Relaxed surfaces of AlN (P42/mnm)

Miller indices refer to the conventional cell with roughly a = 5.3 Å, c = 3.1 Å. A slab's termination, or an adsorbate's site, needn't be the most stable one. Unless it was free, the lattice is the bulk crystal's, which may come from another functional.

A (100) slab (12 Al and 12 N atoms), relaxed in r2SCAN:
24
Lattice="3.0997 0 0 0 5.2856 0 0 0 27.908" pbc="T T F"
N 0 1.695 7.156
Al 0 3.441 7.325
Al 1.55 0.952 7.726
N 1.55 4.324 7.708
N 1.55 0.953 9.706
Al 1.55 4.383 9.666
N 0 3.604 10.327
Al 0 1.692 10.387
N 0 1.679 12.311
Al 0 3.576 12.253
Al 1.55 0.942 13.025
N 1.55 4.32 12.966
N 1.55 0.966 14.942
Al 1.55 4.344 14.883
N 0 3.606 15.597
Al 0 1.71 15.655
Al 0 3.594 17.521
N 0 1.682 17.581
Al 1.55 0.902 18.242
N 1.55 4.333 18.202
N 1.55 0.961 20.2
Al 1.55 4.333 20.182
Al 0 1.845 20.583
N 0 3.59 20.752

A (301) slab (28 Al and 28 N atoms), relaxed in r2SCAN:
56
Lattice="5.2856 0 0 0 10.6964 0 0 0 23.2774" pbc="T T F"
N 0.953 4.532 6.977
N 1.69 9.881 6.977
N 4.362 0.872 7.168
Al 4.474 4.696 7.178
N 3.567 6.221 7.168
Al 3.455 10.044 7.178
Al 0.837 0.703 7.325
Al 1.806 6.051 7.325
N 1.67 1.854 8.496
Al 3.579 1.861 8.505
N 0.973 7.202 8.496
Al 4.349 7.209 8.505
Al 0.955 3.554 8.57
Al 1.687 8.902 8.57
N 4.292 3.559 8.654
N 3.636 8.907 8.654
N 1.66 4.556 10.009
N 0.983 9.904 10.009
Al 3.568 4.554 10.063
Al 4.361 9.902 10.063
Al 1.725 0.916 10.171
N 3.622 0.912 10.199
Al 0.918 6.264 10.171
N 4.306 6.261 10.199
N 0.978 1.907 11.559
Al 4.351 1.897 11.599
Al 3.578 7.245 11.599
N 1.665 7.255 11.559
Al 1.708 3.617 11.678
N 3.621 3.607 11.718
Al 0.935 8.965 11.678
N 4.308 8.955 11.718
N 0.979 4.602 13.078
Al 4.367 4.598 13.106
N 1.663 9.95 13.078
Al 3.561 9.946 13.106
Al 0.925 0.96 13.215
Al 1.718 6.308 13.215
N 4.302 0.958 13.268
N 3.626 6.306 13.268
N 1.649 1.955 14.624
N 0.994 7.303 14.624
Al 3.598 1.961 14.708
Al 4.33 7.309 14.708
Al 0.937 3.653 14.772
N 4.313 3.66 14.782
Al 1.706 9.001 14.772
N 3.616 9.008 14.782
Al 3.48 4.811 15.952
Al 4.448 10.16 15.952
Al 1.831 0.818 16.1
N 1.719 4.642 16.109
Al 0.812 6.166 16.1
N 0.924 9.99 16.109
N 3.596 0.982 16.3
N 4.332 6.33 16.3

A (101) slab (16 Al and 16 N atoms), relaxed in r2SCAN:
32
Lattice="5.2856 0 0 0 6.1275 0 0 0 22.93" pbc="T T F"
N 0.972 1.594 6.996
N 1.671 4.657 6.996
Al 4.512 1.623 7.231
Al 3.417 4.687 7.231
Al 1.642 3.024 7.843
Al 1.001 6.088 7.843
N 3.629 3.007 7.955
N 4.3 6.071 7.955
N 1.659 0.123 9.634
N 0.984 3.187 9.634
Al 3.555 0.107 9.694
Al 4.374 3.171 9.694
Al 0.942 1.542 10.58
N 4.306 1.518 10.626
Al 1.7 4.605 10.58
N 3.622 4.582 10.626
N 1.663 1.691 12.304
Al 3.585 1.667 12.35
Al 4.343 4.731 12.35
N 0.979 4.754 12.304
Al 1.731 0.038 13.236
Al 0.912 3.101 13.236
N 3.627 0.022 13.296
N 4.302 3.086 13.296
N 0.986 0.202 14.975
N 1.657 3.265 14.975
Al 4.285 0.184 15.087
Al 3.644 3.248 15.087
Al 1.869 1.585 15.699
Al 0.774 4.649 15.699
N 3.615 1.615 15.934
N 4.314 4.679 15.934

A (201) slab (24 Al and 24 N atoms), relaxed in r2SCAN:
48
Lattice="5.2856 0 0 0 8.1468 0 0 0 25.4623" pbc="T T F"
N 0.962 6.584 6.959
Al 4.492 6.717 7.186
N 3.571 0.051 7.49
Al 1.81 7.996 7.615
N 1.676 3.623 8.013
Al 3.436 3.716 8.22
Al 0.978 5.259 8.286
N 4.305 5.288 8.386
N 0.975 0.743 8.987
Al 4.357 0.751 8.993
Al 1.663 2.404 9.395
N 3.646 2.384 9.479
N 1.656 6.008 9.934
Al 3.564 6.007 9.998
Al 0.921 7.645 10.439
N 4.306 7.642 10.462
N 0.983 3.087 11.007
Al 4.365 3.078 11.051
N 3.624 4.745 11.43
Al 1.704 4.76 11.389
N 1.662 0.204 11.994
Al 3.572 0.19 12.025
N 4.305 1.837 12.496
Al 0.938 1.853 12.456
Al 4.348 5.441 13.007
N 0.981 5.457 12.966
Al 1.714 7.105 13.437
N 3.623 7.091 13.468
N 1.661 2.549 14.032
Al 3.582 2.535 14.073
Al 0.92 4.216 14.411
N 4.302 4.207 14.455
N 0.98 7.799 15
Al 4.365 7.796 15.024
Al 1.722 1.287 15.465
N 3.629 1.286 15.528
N 1.64 4.911 15.984
Al 3.622 4.89 16.067
Al 0.929 6.543 16.469
N 4.31 6.551 16.475
N 0.981 2.007 17.076
Al 4.307 2.035 17.177
Al 1.849 3.578 17.243
N 3.61 3.672 17.45
Al 3.476 7.445 17.848
N 1.715 7.243 17.972
Al 0.793 0.577 18.277
N 4.324 0.71 18.503

A (301) slab (28 Al and 28 N atoms), relaxed in r2SCAN:
56
Lattice="5.2856 0 0 0 10.6964 0 0 0 24.8091" pbc="T T F"
N 1.684 9.913 6.939
Al 3.438 10.082 7.148
N 4.36 0.89 7.182
Al 0.83 0.719 7.333
N 1.678 1.907 8.469
Al 3.591 1.93 8.488
N 0.962 7.185 8.529
Al 1.659 8.846 8.48
N 3.617 8.887 8.583
Al 4.484 7.309 8.721
N 4.347 3.545 8.787
Al 0.813 3.438 8.94
N 0.978 9.916 9.941
Al 4.358 9.919 10.013
N 1.678 4.542 10.092
Al 3.58 4.528 10.096
Al 0.98 6.256 10.121
Al 1.737 0.903 10.162
N 3.608 0.907 10.194
N 4.287 6.24 10.21
N 0.973 1.917 11.54
Al 4.348 1.903 11.589
N 1.664 7.248 11.553
Al 3.572 7.238 11.605
Al 0.939 8.962 11.612
N 4.31 8.949 11.657
Al 1.724 3.615 11.767
N 3.617 3.602 11.802
Al 3.561 9.942 13.042
N 1.669 9.955 13.007
Al 0.937 0.957 13.22
N 0.976 4.608 13.152
Al 4.346 4.595 13.197
Al 1.714 6.319 13.204
N 4.313 0.943 13.269
N 3.621 6.309 13.256
N 1.677 1.954 14.616
Al 3.549 1.958 14.647
N 0.999 7.318 14.599
Al 4.305 7.301 14.688
Al 1.706 9.03 14.713
N 3.607 9.015 14.717
Al 0.928 3.638 14.796
N 4.308 3.641 14.868
Al 4.473 10.119 15.87
N 0.939 10.012 16.022
Al 0.801 6.248 16.088
N 1.669 4.67 16.227
Al 1.694 0.931 16.321
N 3.608 0.954 16.34
Al 3.626 4.711 16.329
N 4.324 6.372 16.281
Al 4.456 2.142 17.477
N 0.925 1.971 17.627
Al 1.847 3.475 17.661
N 3.602 3.644 17.87

A (102) slab (28 Al and 28 N atoms), relaxed in r2SCAN:
56
Lattice="5.2856 0 0 0 11.0163 0 0 0 24.1369" pbc="T T F"
N 0.969 7.177 6.976
Al 4.447 7.117 7.17
N 4.31 5.341 7.554
Al 0.85 5.499 7.667
N 1.667 10.224 7.724
Al 3.421 10.193 7.946
Al 1.637 8.42 8.125
N 3.639 8.378 8.207
N 0.974 2.25 8.47
Al 4.499 2.217 8.689
Al 0.996 0.426 8.869
N 4.298 0.387 8.959
Al 3.576 5.135 9.202
N 1.683 5.17 9.242
Al 1.706 3.332 9.715
N 3.603 3.322 9.784
N 0.985 8.162 9.918
Al 4.365 8.12 9.958
Al 0.938 6.35 10.486
N 4.304 6.297 10.497
N 1.657 0.143 10.654
Al 3.559 0.106 10.701
Al 1.696 9.325 11.188
N 3.626 9.285 11.216
N 0.977 3.113 11.428
Al 4.364 3.081 11.47
Al 0.939 1.277 11.938
N 4.311 1.24 11.958
N 1.668 6.093 12.179
Al 3.582 6.056 12.198
N 3.62 4.22 12.709
Al 1.721 4.252 12.666
Al 4.339 9.025 12.949
N 0.983 9.064 12.921
Al 0.916 7.227 13.436
N 4.3 7.191 13.483
N 1.661 1.036 13.64
Al 3.58 0.983 13.65
Al 1.722 10.23 14.179
N 3.628 10.187 14.218
N 0.961 4.011 14.353
Al 4.348 4.001 14.422
Al 0.933 2.198 14.935
N 4.326 2.163 14.895
N 1.655 6.946 15.178
Al 3.639 6.907 15.268
Al 1.856 5.116 15.447
N 3.617 5.083 15.667
N 0.996 9.972 15.929
Al 4.28 9.93 16.012
Al 0.778 8.156 16.191
N 4.31 8.125 16.413
Al 3.493 1.834 16.47
N 1.667 1.992 16.583
Al 1.804 0.216 16.967
N 3.612 0.156 17.161

A (001) slab (16 Al and 16 N atoms), relaxed in r2SCAN:
32
Lattice="5.2856 0 0 0 5.2856 0 0 0 24.769" pbc="T T F"
N 4.316 0.97 6.967
N 0.97 4.316 6.967
Al 0.848 0.848 7.127
Al 4.437 4.437 7.127
N 1.678 1.678 8.513
Al 3.583 1.702 8.465
Al 1.702 3.583 8.465
N 3.608 3.608 8.513
Al 0.932 0.932 10.07
N 4.305 0.981 10.056
N 0.981 4.305 10.056
Al 4.354 4.354 10.07
N 1.666 1.666 11.611
Al 3.577 1.708 11.605
Al 1.708 3.577 11.605
N 3.619 3.619 11.611
Al 0.934 0.934 13.164
N 4.309 0.977 13.158
N 0.977 4.309 13.158
Al 4.351 4.351 13.164
N 1.662 1.662 14.713
Al 3.575 1.711 14.699
Al 1.711 3.575 14.699
N 3.624 3.624 14.713
Al 0.941 0.941 16.304
N 4.321 0.965 16.256
N 0.965 4.321 16.256
Al 4.345 4.345 16.304
Al 3.491 1.795 17.642
Al 1.795 3.491 17.642
N 1.673 1.673 17.802
N 3.612 3.612 17.802
